Relaxed surfaces of Gd3ZrO (Pm-3m)

Miller indices refer to the conventional cell with roughly a = 4.9 Å. A slab's termination, or an adsorbate's site, needn't be the most stable one. Unless it was free, the lattice is the bulk crystal's, which may come from another functional.

A (100) slab (6 Gd, 2 O and 2 Zr atoms, net moment 1.8 μB), relaxed in RPBE with the first 5 atoms held:
10
Lattice="4.9469 0 0 0 4.9469 0 0 0 22.7789" pbc="T T F"
O 2.473 2.473 6.409
Gd 2.473 0 6.545
Gd 0 2.473 6.541
Zr 0 0 8.909
Gd 2.473 2.473 8.909
Gd 2.473 0 11.444
Gd 0 2.473 11.393
O 2.473 2.473 11.414
Zr 0 0 13.691
Gd 2.473 2.473 13.781

A (100) slab with N added as an adsorbate (6 Gd, 1 N, 2 O and 2 Zr atoms), relaxed in RPBE with the first 5 atoms held:
11
Lattice="4.9469 0 0 0 4.9469 0 0 0 22.7789" pbc="T T F"
O 2.473 2.473 6.409
Gd 2.473 0 6.545
Gd 0 2.473 6.541
Zr 0 0 8.909
Gd 2.473 2.473 8.909
Gd 0.013 2.473 11.38
Gd 2.492 0 11.5
O 2.457 2.473 11.539
Zr 4.813 0 13.894
Gd 2.52 2.473 13.92
N 2.79 0 14.006

A (100) slab with N added as an adsorbate (6 Gd, 1 N, 2 O and 2 Zr atoms, net moment 0.8 μB), relaxed in RPBE with the first 5 atoms held:
11
Lattice="4.9469 0 0 0 4.9469 0 0 0 22.7789" pbc="T T F"
Gd 2.473 2.473 6.543
Zr 0 0 6.639
Gd 2.473 0 8.902
Gd 0 2.473 8.909
O 2.473 2.473 8.905
Gd 2.474 2.472 11.332
Zr 0 0 11.577
N 0.001 4.943 13.672
Gd 0.001 2.471 13.939
Gd 2.474 4.945 13.92
O 2.474 2.472 14.008

A (100) slab with N added as an adsorbate (6 Gd, 1 N, 2 O and 2 Zr atoms, net moment 0.1 μB), relaxed in RPBE with the first 5 atoms held:
11
Lattice="4.9469 0 0 0 4.9469 0 0 0 22.7789" pbc="T T F"
O 2.473 2.473 6.409
Gd 2.473 0 6.545
Gd 0 2.473 6.541
Zr 0 0 8.909
Gd 2.473 2.473 8.909
Gd 0 2.469 11.393
O 2.473 2.471 11.523
Gd 2.473 4.944 11.528
Gd 2.473 2.47 13.949
Zr 0 4.945 13.863
N 2.473 4.943 13.967

A (100) slab (12 Gd, 4 O and 4 Zr atoms, net moment 0.9 μB), relaxed in r2SCAN with the first 10 atoms held:
20
Lattice="4.9297 0 0 0 4.9297 0 0 0 32.4499" pbc="T T F"
Gd 0 2.465 12.549
O 2.465 2.465 12.613
Gd 2.465 0 12.678
Zr 0 0 15.042
Gd 2.465 2.465 15.042
Gd 0 2.465 17.407
Gd 2.465 0 17.536
O 2.465 2.465 17.472
Zr 0 0 19.901
Gd 2.465 2.465 19.901
Gd 0 2.465 7.732
O 2.465 2.465 7.725
Gd 2.465 0 7.896
Zr 0 0 10.126
Gd 2.465 2.465 10.181
Gd 0 2.465 22.26
Gd 2.465 0 22.403
O 2.465 2.465 22.351
Zr 0 0 24.601
Gd 2.465 2.465 24.718

A (111) slab (24 Gd, 8 O and 8 Zr atoms, net moment 0.8 μB), relaxed in r2SCAN:
40
Lattice="6.9717 0 0 0 11.9597 0 0 0 26.7093" pbc="T T F"
O 0.019 7.904 8.239
Gd 1.813 6.983 9.003
Gd 1.663 0.84 9.096
Gd 5.336 0.923 9.147
Gd 3.472 3.991 9.133
Gd 5.271 6.865 9.052
Gd 6.944 9.918 9.055
Zr 6.953 3.844 9.277
Zr 3.483 10.108 9.32
O 3.483 5.933 10.489
O 0.006 11.889 10.578
Zr 3.499 1.886 11.665
Gd 6.951 1.932 11.927
Gd 1.688 4.897 11.867
Gd 3.455 7.932 11.869
Gd 5.187 4.968 12.011
Zr 6.968 7.897 11.996
Gd 5.267 10.825 11.966
Gd 1.746 10.972 12.022
O 6.965 3.877 13.343
O 3.479 9.882 13.366
Gd 5.232 2.788 14.687
Gd 1.781 2.934 14.743
Zr 3.482 5.863 14.714
Gd 1.702 8.791 14.698
Gd 6.941 5.827 14.84
Gd 5.174 8.862 14.842
Gd 3.466 11.827 14.782
Zr 0.013 11.873 15.044
O 3.492 1.871 16.131
O 6.969 7.826 16.22
Zr 6.968 3.651 17.39
Zr 3.468 9.915 17.432
Gd 1.85 0.877 17.563
Gd 5.149 0.959 17.613
Gd 6.957 9.768 17.576
Gd 3.458 3.841 17.654
Gd 5.298 6.777 17.707
Gd 1.785 6.894 17.657
O 3.504 5.855 18.47

A (221) slab (24 Gd, 8 O and 8 Zr atoms, net moment 2.7 μB), relaxed in r2SCAN with the first 15 atoms held:
40
Lattice="6.9717 0 0 3.4858 10.3238 0 0 0 27.706" pbc="T T F"
Gd 5.229 0.461 11.77
Gd 1.743 0.582 11.813
O 6.972 5.683 11.791
Zr 3.486 7.97 12.612
Gd 6.972 7.97 12.612
Gd 5.229 5.034 13.41
O 6.972 10.256 13.432
Gd 1.743 5.155 13.454
Gd 3.486 2.219 14.252
Zr 6.972 2.219 14.252
O 3.486 4.506 15.073
Gd 5.229 9.607 15.051
Gd 8.715 9.729 15.094
Gd 3.486 6.793 15.893
Zr 6.972 6.793 15.893
Gd 3.522 5.008 7.62
Zr 6.973 4.48 7.91
Gd 1.684 1.653 8.537
Gd 5.353 1.768 8.52
O 3.483 6.858 8.765
Gd 3.456 9.081 9.191
Zr 6.966 9.337 9.433
O 6.97 1.068 10.129
Gd 8.678 6.223 10.164
Gd 5.264 6.349 10.208
Zr 3.493 3.345 10.691
Gd 6.964 3.384 10.989
Gd 1.748 3.886 16.676
Gd 5.254 4.037 16.72
O 3.504 9.077 16.784
Gd 6.991 1.095 17.289
Zr 3.507 1.145 17.478
O 6.979 3.241 18.362
Gd 8.783 8.549 18.479
Gd 5.261 8.654 18.461
Zr 3.492 5.314 19.062
Gd 6.95 5.524 19.31
O 6.986 7.701 19.336
Gd 5.298 2.513 19.773
Gd 1.72 2.57 19.819

A (111) slab (24 Gd, 8 O and 8 Zr atoms), relaxed in r2SCAN with the first 20 atoms held:
40
Lattice="6.9717 0 0 0 11.9597 0 0 0 25.3306" pbc="T T F"
Gd 1.743 0.906 10.522
Gd 5.229 6.885 10.522
Gd 5.229 1.01 10.597
Zr 0 3.948 10.56
Gd 3.486 3.948 10.56
Gd 1.743 6.99 10.597
Gd 0 9.928 10.56
Zr 3.486 9.928 10.56
O 3.486 5.922 11.976
O 0 11.902 11.976
Gd 0 1.916 13.392
Zr 3.486 1.916 13.392
Gd 1.743 4.853 13.355
Gd 5.229 4.958 13.43
Zr 0 7.896 13.392
Gd 3.486 7.896 13.392
Gd 5.229 10.833 13.355
Gd 1.743 10.938 13.43
O 0 3.89 14.808
O 3.486 9.87 14.808
Gd 5.19 2.878 7.7
Gd 1.704 8.858 7.7
Gd 1.796 3 7.758
Gd 6.935 5.971 7.806
Gd 5.282 8.98 7.758
Gd 3.449 11.951 7.806
Zr 6.965 0.026 7.872
Zr 3.479 6.006 7.872
O 3.501 1.981 9.145
O 0.015 7.96 9.145
Zr 3.491 5.849 15.992
Zr 0.005 11.829 15.992
Gd 5.294 2.845 16.31
Gd 1.773 2.962 16.321
Gd 6.943 5.878 16.334
Gd 1.808 8.825 16.31
Gd 5.259 8.942 16.321
Gd 3.457 11.857 16.334
O 3.506 1.925 17.114
O 0.021 7.904 17.114

A (311) slab (42 Gd, 14 O and 14 Zr atoms), relaxed in r2SCAN with the first 30 atoms held:
70
Lattice="11.9597 0 0 3.8316 13.3025 0 0 0 26.5326" pbc="T T F"
O 9.986 0.621 11.421
O 11.902 7.272 11.421
Gd 3.042 2.772 12.143
Gd 4.958 9.424 12.143
Gd 8.917 2.708 12.182
Zr 3.948 6.066 12.163
Gd 9.928 6.066 12.163
Gd 10.833 9.36 12.182
Zr 5.864 12.717 12.163
Gd 11.843 12.717 12.163
O 7.954 4.86 12.905
O 9.87 11.511 12.905
Gd 11.054 0.36 13.628
Gd 5.98 3.654 13.647
Zr 11.96 3.654 13.647
Gd 12.97 7.011 13.628
Gd 7.896 10.305 13.647
Zr 13.875 10.305 13.647
Gd 4.97 0.296 13.667
Gd 6.885 6.947 13.667
O 4.006 2.448 14.389
O 5.922 9.099 14.389
Gd 2.032 1.242 15.132
Zr 8.012 1.242 15.132
Gd 9.022 4.599 15.112
Gd 3.948 7.893 15.132
Zr 9.928 7.893 15.132
Gd 10.938 11.25 15.112
Gd 2.938 4.535 15.151
Gd 4.853 11.187 15.151
Gd 12.72 3.404 7.865
Gd 14.635 10.055 7.865
Zr 1.94 6.618 7.979
Zr 3.856 13.27 7.979
Gd 2.874 0.961 9.15
Gd 3.863 4.201 9.176
Gd 4.79 7.613 9.15
Gd 5.779 10.852 9.176
Gd 9.059 0.945 9.255
Gd 10.975 7.596 9.255
Zr 10.021 4.213 9.36
Zr 11.937 10.864 9.36
O 1.974 3.025 9.932
O 3.89 9.676 9.932
Zr 5.934 1.782 10.699
Gd 11.967 1.822 10.734
Gd 7.067 5.125 10.705
Zr 7.85 8.433 10.699
Gd 13.883 8.473 10.734
Gd 8.983 11.776 10.705
Gd 12.827 5.103 10.76
Gd 14.743 11.754 10.76
O 11.956 0.054 15.853
O 13.872 6.705 15.853
Zr 6.148 5.418 16.463
Gd 11.949 5.497 16.536
Zr 8.064 12.069 16.463
Gd 13.865 12.149 16.536
Gd 10.979 2.145 16.552
Gd 12.895 8.796 16.552
Gd 5.026 2.215 16.682
Gd 6.942 8.866 16.682
O 10.103 4.235 17.384
O 12.019 10.886 17.384
Gd 8.118 3.097 18.096
Gd 9.025 6.313 18.07
Gd 10.034 9.748 18.096
Gd 10.941 12.964 18.07
O 6.462 1.707 18.274
O 8.378 8.358 18.274

A (211) slab (36 Gd, 12 O and 12 Zr atoms), relaxed in r2SCAN with the first 26 atoms held:
60
Lattice="10.8964 0 0 -2.2303 10.7952 0 0 0 27.4524" pbc="T T F"
Zr 8.666 1.79 11.732
Gd -0.121 4.477 11.705
O 5.384 4.489 11.732
Zr 2.103 7.188 11.732
O -1.179 9.887 11.732
Gd 4.212 9.875 11.705
Gd 7.551 4.937 12.736
Gd 0.988 10.334 12.736
Gd 5.442 2.25 12.762
Gd -1.122 7.648 12.762
Zr 2.103 2.686 13.74
Gd 4.212 5.373 13.713
O 9.717 5.384 13.74
Zr 6.436 8.083 13.74
O 3.154 10.782 13.74
Gd 8.545 10.77 13.713
Gd 7.551 0.434 14.743
Gd 0.988 5.832 14.743
Gd 9.775 3.145 14.77
Gd 3.212 8.543 14.77
Gd 4.212 0.87 15.721
O 9.717 0.882 15.747
Zr 6.436 3.581 15.747
O 3.154 6.28 15.747
Gd 8.545 6.268 15.721
Zr -0.128 8.978 15.747
Gd 2.199 2.558 7.864
Gd 6.532 7.955 7.864
Zr 10.805 0.088 7.959
Zr 4.242 5.486 7.959
Gd 7.675 0.342 8.67
Gd 9.836 3.149 8.723
Gd 1.111 5.74 8.67
Gd 3.272 8.546 8.723
O 1.065 3.576 9.705
Gd 6.365 3.676 9.732
O 5.398 8.974 9.705
Gd -0.199 9.074 9.732
Zr 4.382 0.904 9.8
Zr 8.715 6.302 9.8
Gd 1.122 1.381 10.829
Gd 3.203 4.069 10.764
Gd 5.455 6.779 10.829
Gd 7.536 9.467 10.764
Gd 1.018 1.387 16.734
Gd 3.207 3.995 16.717
Gd 5.351 6.785 16.734
Gd 7.54 9.392 16.717
Zr -0.225 4.573 17.58
Zr 4.108 9.97 17.58
O 3.167 1.787 17.734
O 7.5 7.185 17.734
Gd 8.598 1.703 17.835
Gd 2.035 7.1 17.835
Gd 7.497 4.983 18.733
Gd 0.934 10.38 18.733
Gd 5.252 2.215 18.774
Gd -1.312 7.613 18.774
O 7.279 2.881 19.159
O 0.715 8.278 19.159

A (211) slab (36 Gd, 12 O and 12 Zr atoms), relaxed in r2SCAN with the first 20 atoms held:
60
Lattice="10.8964 0 0 -2.2303 10.7952 0 0 0 26.422" pbc="T T F"
Gd 7.551 0.434 11.705
Gd 9.775 3.145 11.732
Gd 0.988 5.832 11.705
Gd 3.212 8.543 11.732
Gd 4.212 0.87 12.682
O 9.717 0.882 12.709
Zr 6.436 3.581 12.709
O 3.154 6.28 12.709
Gd 8.545 6.268 12.682
Zr -0.128 8.978 12.709
Gd 0.988 1.33 13.713
Gd 3.212 4.04 13.74
Gd 5.321 6.727 13.713
Gd 7.545 9.438 13.74
O 3.154 1.777 14.717
Gd 8.545 1.765 14.69
Zr -0.128 4.476 14.717
Gd 1.982 7.163 14.69
O 7.487 7.175 14.717
Zr 4.205 9.874 14.717
Gd 1.079 1.194 7.795
Gd 3.345 4.062 7.762
Gd 5.412 6.592 7.795
Gd 7.678 9.459 7.762
Gd -0.162 4.517 8.7
O 5.42 4.458 8.714
O -1.143 9.855 8.714
Gd 4.171 9.914 8.7
Zr 8.838 1.671 8.809
Zr 2.275 7.068 8.809
Gd 5.451 2.269 9.747
Gd -1.112 7.667 9.747
Gd 7.509 4.912 9.766
Gd 0.946 10.309 9.766
Zr 2.031 2.727 10.474
Zr 6.364 8.125 10.474
O 5.372 0.003 10.652
Gd 4.201 5.365 10.709
O 9.705 5.401 10.652
Gd 8.534 10.763 10.709
Gd 5.326 2.218 15.699
Gd 7.607 4.933 15.747
Gd -1.237 7.616 15.699
Gd 1.044 10.331 15.747
Zr 4.254 5.357 16.635
Zr 8.587 10.755 16.635
Gd 2.026 2.624 16.761
O 7.479 2.685 16.78
Gd 6.359 8.021 16.761
O 0.916 8.082 16.78
Gd 7.552 0.441 17.847
Gd 0.989 5.839 17.847
Gd 9.655 3.135 17.891
Gd 3.091 8.533 17.891
O 0.809 3.725 18.22
O 5.142 9.123 18.22
Zr 4.225 0.89 18.504
Gd 6.277 3.591 18.538
Zr 8.558 6.288 18.504
Gd -0.286 8.988 18.538

A (110) slab (18 Gd, 6 O and 6 Zr atoms), relaxed in r2SCAN:
30
Lattice="6.9717 0 0 0 9.7174 0 0 0 25.8375" pbc="T T F"
Gd 6.927 5.032 7.562
Zr 3.52 4.94 8.02
O 0.017 3.43 8.988
Gd 1.867 2.339 9.444
Gd 5.198 2.272 9.479
Gd 5.162 7.366 9.46
Gd 1.809 7.481 9.483
Zr 0.021 4.763 10.865
O 3.493 2.29 11.189
Gd 3.477 4.814 11.16
O 3.489 7.286 11.225
Zr 0.003 9.623 11.245
Gd 3.497 9.655 11.498
Gd 1.728 2.343 12.905
Gd 5.213 2.434 12.918
Gd 5.234 7.293 12.945
Gd 1.748 7.201 12.958
Gd 6.95 4.796 14.365
O 6.958 2.428 14.638
Zr 3.472 4.765 14.618
O 6.954 7.149 14.674
Gd -0.001 9.673 14.703
Zr 3.455 9.622 14.998
Gd 5.285 2.507 16.403
Gd 1.666 2.622 16.38
Gd 5.25 7.131 16.384
Gd 1.609 7.198 16.419
O 3.458 8.289 16.875
Zr 6.927 0.081 17.843
Gd 3.52 0.174 18.301

A (310) slab (42 Gd, 14 O and 14 Zr atoms), relaxed in r2SCAN with the first 30 atoms held:
70
Lattice="9.7174 0 0 0 15.5892 0 0 0 27.0719" pbc="T T F"
Gd 0 4.677 11.587
O 2.429 4.677 11.587
Gd 4.859 4.677 11.587
O 7.288 4.677 11.587
Zr 0 12.471 11.587
Zr 4.859 12.471 11.587
Gd 2.494 2.338 12.367
Gd 7.352 2.338 12.367
Gd 2.365 10.133 12.367
Gd 7.224 10.133 12.367
Gd 0 0 13.146
O 2.429 0 13.146
Gd 4.859 0 13.146
O 7.288 0 13.146
Zr 0 7.795 13.146
Zr 4.859 7.795 13.146
Gd 2.365 5.456 13.926
Gd 7.224 5.456 13.926
Gd 2.494 13.251 13.926
Gd 7.352 13.251 13.926
Zr 0 3.118 14.705
Zr 4.859 3.118 14.705
Gd 0 10.912 14.705
O 2.429 10.912 14.705
Gd 4.859 10.912 14.705
O 7.288 10.912 14.705
Gd 2.365 0.779 15.485
Gd 7.224 0.779 15.485
Gd 2.494 8.574 15.485
Gd 7.352 8.574 15.485
Gd 2.453 0.456 7.733
Gd 7.312 0.456 7.733
O 2.414 13.941 8.45
O 7.273 13.941 8.45
Gd 4.847 13.931 8.659
Gd 9.705 13.931 8.659
Gd 2.423 3.793 9.33
Gd 7.281 3.793 9.33
Gd 2.46 11.66 9.332
Gd 7.318 11.66 9.332
Zr 0.005 1.486 9.971
Zr 4.864 1.486 9.971
O 2.425 9.34 10.008
O 7.284 9.34 10.008
Gd 4.855 9.376 10.105
Gd 9.714 9.376 10.105
Gd 2.451 7.097 10.872
Gd 7.31 7.097 10.872
Gd 2.36 14.824 10.851
Gd 7.218 14.824 10.851
Gd 4.853 6.262 16.249
Gd 9.712 6.262 16.249
Zr 0.032 13.99 16.167
Zr 4.89 13.99 16.167
O 2.425 6.264 16.266
O 7.284 6.264 16.266
Gd 2.382 11.684 16.983
Gd 7.241 11.684 16.983
Gd 2.513 3.936 17.154
Gd 7.372 3.936 17.154
O 2.268 1.73 17.571
O 7.126 1.73 17.571
Zr 0.033 9.334 17.692
Zr 4.892 9.334 17.692
Gd 0.065 1.502 17.901
Gd 4.924 1.502 17.901
Gd 2.365 7.126 18.494
Gd 7.223 7.126 18.494
Zr 0.016 4.986 19.261
Zr 4.875 4.986 19.261

A (310) slab (42 Gd, 14 O and 14 Zr atoms), relaxed in r2SCAN:
70
Lattice="9.7174 0 0 0 15.5892 0 0 0 26.2924" pbc="T T F"
Gd 4.931 14.506 7.603
Zr 4.792 5.857 7.991
Gd 2.358 11.505 8.387
Gd 7.386 11.576 8.42
Gd 2.272 3.629 8.685
Gd 7.206 3.824 8.681
O 3.488 13.391 8.702
Gd 4.837 9.245 9.111
O 2.317 9.33 9.174
O 7.242 9.413 9.164
Gd 9.635 9.286 9.366
Zr 9.597 1.525 9.491
Zr 4.909 1.573 9.49
Gd 2.462 6.977 9.901
Gd 7.197 7.036 10.059
Gd 2.334 14.881 10.08
Gd 7.206 14.837 10.16
Zr 4.763 12.606 10.401
Zr 9.665 12.456 10.706
O 2.303 4.62 10.781
O 7.253 4.657 10.849
Gd 4.786 4.612 10.905
Gd 9.639 4.646 10.944
Gd 2.42 10.17 11.472
Gd 7.077 10.223 11.5
Gd 7.327 2.296 11.734
Gd 2.408 2.312 11.778
Zr 4.807 7.789 12.239
Zr 9.622 7.834 12.284
O 2.356 15.546 12.432
Gd 9.655 15.558 12.419
O 7.245 15.534 12.516
Gd 4.81 15.572 12.482
Gd 2.325 5.493 13.112
Gd 2.43 13.251 13.106
Gd 7.184 5.413 13.186
Gd 7.289 13.245 13.193
Gd 9.669 10.925 13.816
O 2.387 10.962 13.781
Gd 4.796 10.937 13.877
O 7.215 10.95 13.865
Zr 4.763 3.073 14.014
Zr 9.665 3.118 14.058
Gd 7.267 8.594 14.519
Gd 2.468 8.61 14.563
Gd 2.218 0.685 14.797
Gd 7.28 0.737 14.825
O 2.395 6.25 15.448
Gd 4.78 6.262 15.353
Gd 9.645 6.294 15.393
O 7.161 6.286 15.517
Zr 4.806 14.041 15.591
Zr 9.621 13.889 15.896
Gd 2.347 11.659 16.138
Gd 2.34 3.871 16.239
Gd 7.193 11.615 16.217
Gd 7.319 3.93 16.397
Zr 0.051 9.334 16.806
Zr 4.738 9.382 16.806
Gd 4.776 1.62 16.931
O 2.383 1.494 17.133
O 7.176 1.577 17.123
Gd 9.696 1.665 17.187
Gd 2.348 7.083 17.617
Gd 7.131 7.278 17.613
O 8.347 13.105 17.595
Gd 2.526 14.92 17.877
Gd 7.217 14.991 17.911
Zr 9.651 5.05 18.306
Gd 0.072 11.99 18.695

A (311) slab (42 Gd, 14 O and 14 Zr atoms, net moment 1.9 μB), relaxed in r2SCAN with the first 28 atoms held:
70
Lattice="11.9597 0 0 3.8316 13.3025 0 0 0 25.7707" pbc="T T F"
Gd 4.97 0.296 11.421
Gd 11.054 0.36 11.381
Gd 5.98 3.654 11.401
Zr 11.96 3.654 11.401
Gd 6.885 6.947 11.421
Gd 12.97 7.011 11.381
Gd 7.896 10.305 11.401
Zr 13.875 10.305 11.401
O 4.006 2.448 12.143
O 5.922 9.099 12.143
Gd 2.032 1.242 12.885
Zr 8.012 1.242 12.885
Gd 2.938 4.535 12.905
Gd 9.022 4.599 12.866
Gd 3.948 7.893 12.885
Zr 9.928 7.893 12.885
Gd 4.853 11.187 12.905
Gd 10.938 11.25 12.866
O 0.058 0.036 13.628
O 1.974 6.687 13.628
Gd 10.949 2.123 14.389
Gd 5.074 2.187 14.35
Zr 5.98 5.481 14.37
Gd 11.96 5.481 14.37
Gd 6.99 8.838 14.35
Gd 12.865 8.774 14.389
Zr 7.896 12.132 14.37
Gd 13.875 12.132 14.37
Gd 11.911 1.699 8.435
O 1.466 3.225 8.422
Gd 12.816 5.272 8.413
Gd 6.914 5.273 8.524
Gd 13.917 8.443 8.524
Gd 8.812 11.902 8.519
Zr 5.962 1.788 8.598
Zr 7.824 8.443 8.614
Gd 14.808 11.777 8.602
O 9.992 0.556 9.172
O 11.924 7.333 9.18
Gd 8.916 2.71 9.886
Gd 3.068 2.772 9.872
Gd 9.937 6.137 9.929
Gd 5.033 9.39 9.94
Gd 10.827 9.365 9.864
Gd 11.852 12.768 9.896
Zr 3.935 6.177 9.978
Zr 5.821 12.671 9.989
O 9.865 11.507 10.548
O 7.962 4.849 10.554
O 9.975 4.287 15.188
O 11.868 10.938 15.191
Gd 3.011 6.458 15.772
Gd 8.036 2.978 15.876
Zr 2.037 3.132 15.853
Gd 8.918 6.388 15.907
Gd 9.955 9.601 15.869
Zr 3.907 9.667 15.851
Gd 10.801 13.037 15.895
Gd 4.906 13.081 15.895
O 5.992 1.886 16.588
O 7.905 8.457 16.604
Zr 10.029 0.65 17.105
Zr 12.084 7.267 17.115
Gd 5.05 3.936 17.209
Gd 11.088 4.011 17.202
Gd 5.925 7.434 17.246
Gd 12.966 10.673 17.202
Gd 7.025 10.578 17.345
Gd 4.063 0.795 17.411
O 6.348 12.602 17.526
